Relaxed structures from a DFT study of the aqueous cleavage of the Ge-Si bond of Ge(SiH3)(OH)2-SiH3 (a cluster model of SiGe) by water (helped by HF); 3 further explicit waters

They can include metastable forms and fragments. Learned potentials proposed many of the starting structures.

The reactants' complex (1 F, 1 Ge, 17 H, 6 O and 2 Si atoms, singlet), relaxed in B3LYP-D4 in a continuum of water:
27
pbc="F F F"
O 0.636 0.198 1.605
Ge 0.85 1.29 0.148
O -0.338 0.673 -1.102
Si 3.1 0.847 -0.574
Si 0.026 3.488 0.661
O -2.634 -2.453 -0.759
F -2.025 0.213 2.346
O -0.006 -2.034 -1.479
O -2.702 0.123 0.066
O 1.15 -2.393 0.939
H -0.278 0.237 1.965
H -0.145 -0.263 -1.358
H 3.393 1.688 -1.76
H 3.22 -0.588 -0.928
H 4.039 1.181 0.524
H 0.84 4.067 1.758
H -1.391 3.375 1.085
H 0.128 4.343 -0.547
H -1.713 -2.404 -1.113
H -3.193 -2.652 -1.526
H -1.881 0.422 -0.416
H 0.464 -2.466 -2.208
H 0.5 -2.253 -0.651
H -2.794 -0.83 -0.21
H 2.112 -2.505 0.942
H -2.357 0.161 1.34
H 0.998 -1.464 1.251

The products' complex (1 F, 1 Ge, 17 H, 6 O and 2 Si atoms, singlet), relaxed in B3LYP-D4 in a continuum of water:
27
pbc="F F F"
O 0.823 -0.246 0.574
Ge 0.696 0.14 -1.188
O 0.434 -1.522 -1.869
Si 2.548 1.339 -2.129
Si 1.015 2.806 1.968
O -0.959 -3.477 -0.576
F -3.139 -0.266 -1.004
O -0.821 1.064 -1.331
O -2.722 -1.892 0.658
O -1.162 -0.581 2.391
H 1.715 -0.502 0.857
H 0.381 -1.538 -2.839
H 2.788 0.793 -3.484
H 3.718 1.117 -1.25
H 2.183 2.772 -2.187
H 1.742 1.823 2.806
H 1.154 4.156 2.573
H 1.595 2.835 0.604
H -0.346 -3.923 0.028
H -0.413 -2.8 -1.047
H -2.964 -1.019 -0.24
H -0.422 2.453 1.898
H -1.645 0.534 -1.202
H -2.08 -2.539 0.245
H -2.195 -1.418 1.363
H -0.419 -0.406 1.761
H -1.507 0.296 2.619

An intermediate (1 F, 1 Ge, 17 H, 6 O and 2 Si atoms, singlet), relaxed in B3LYP-D4 in a continuum of water:
27
pbc="F F F"
O 0.905 -1.099 1.299
Ge 1.152 -0.136 -0.221
O 0.972 -1.517 -1.369
Si 3.184 1.126 -0.346
Si 0.413 3.975 -0.558
O -1.083 -3.262 -1.048
F -2.641 0.283 -0.555
O -0.325 0.876 -0.424
O -3.253 -1.193 1.616
O -1.168 -2.657 1.421
H 1.071 -0.585 2.107
H 1.157 -1.265 -2.288
H 4.304 0.17 -0.183
H 3.157 2.119 0.749
H 3.214 1.769 -1.677
H 1.391 4.472 -1.613
H 1.049 4.638 0.655
H -0.697 4.989 -0.801
H -0.779 -4.163 -1.24
H -0.322 -2.667 -1.27
H -2.008 -2.073 1.554
H -0.115 1.913 -0.472
H -1.638 0.523 -0.502
H -3.269 -0.636 2.41
H -3.119 -0.575 0.861
H -1.188 -2.989 0.442
H -0.364 -2.036 1.454
